Relaxed crystal structures

GdCoGa (Pnma), relaxed in r2SCAN:
{"group": "Pnma", "cell": {"a": 6.975, "b": 4.067, "c": 7.789}, "sites": [["Gd", "4c", 0.0229, 0.25, 0.6857], ["Co", "4c", 0.2764, 0.25, 0.3847], ["Ga", "4c", 0.153, 0.25, 0.0639]]}

ScCoGa (Pnma), relaxed in r2SCAN:
{"group": "Pnma", "cell": {"a": 6.778, "b": 4.24, "c": 6.623}, "sites": [["Sc", "4c", 0.0185, 0.25, 0.6987], ["Co", "4c", 0.3462, 0.25, 0.4354], ["Ga", "4c", 0.2029, 0.25, 0.1059]]}

MnCo2Ga5 (P42/mmc), relaxed in r2SCAN:
{"group": "P4_2/mmc", "cell": {"a": 6.836, "c": 5.246}, "sites": [["Mn", "2c", 0, 0.5, 0], ["Co", "4j", 0.1631, 0, 0], ["Ga", "2d", 0, 0.5, 0.5], ["Ga", "8n", 0.2889, 0.2889, 0.25]]}

MnCo2Ga5 (P42/m), relaxed in r2SCAN:
{"group": "P4_2/m", "cell": {"a": 6.339, "c": 6.029}, "sites": [["Mn", "2a", 0, 0, 0], ["Ga", "2b", 0.5, 0.5, 0], ["Co", "4j", 0.3615, 0.8405, 0], ["Ga", "8k", 0.1444, 0.667, 0.2577]]}

MnCoGa2 (P42/mnm), relaxed in r2SCAN:
{"group": "P4_2/mnm", "cell": {"a": 6.495, "c": 5.711}, "sites": [["Mn", "4c", 0, 0.5, 0], ["Co", "4f", 0.3593, 0.3593, 0], ["Ga", "8j", 0.1605, 0.1605, 0.2531]]}

FeCo2Ga5 (P42/m), relaxed in r2SCAN:
{"group": "P4_2/m", "cell": {"a": 6.304, "c": 5.989}, "sites": [["Fe", "2a", 0, 0, 0], ["Ga", "2b", 0.5, 0.5, 0], ["Co", "4j", 0.3617, 0.8416, 0], ["Ga", "8k", 0.1433, 0.6737, 0.2594]]}

VCo2Ga5 (P42/m), relaxed in r2SCAN:
{"group": "P4_2/m", "cell": {"a": 6.417, "c": 5.87}, "sites": [["V", "2a", 0, 0, 0], ["Ga", "2b", 0.5, 0.5, 0], ["Co", "4j", 0.3719, 0.8393, 0], ["Ga", "8k", 0.1408, 0.671, 0.2531]]}

MnCoGa4 (P42/mmc), relaxed in r2SCAN:
{"group": "P4_2/mmc", "cell": {"a": 5.704, "c": 5.666}, "sites": [["Mn", "2a", 0, 0, 0], ["Co", "2c", 0, 0.5, 0], ["Ga", "8n", 0.2677, 0.2677, 0.25]]}

MgCoGa (Pnma), relaxed in r2SCAN:
{"group": "Pnma", "cell": {"a": 6.669, "b": 4.114, "c": 6.713}, "sites": [["Mg", "4c", 0.0106, 0.25, 0.6895], ["Co", "4c", 0.3473, 0.25, 0.4366], ["Ga", "4c", 0.2024, 0.25, 0.1101]]}
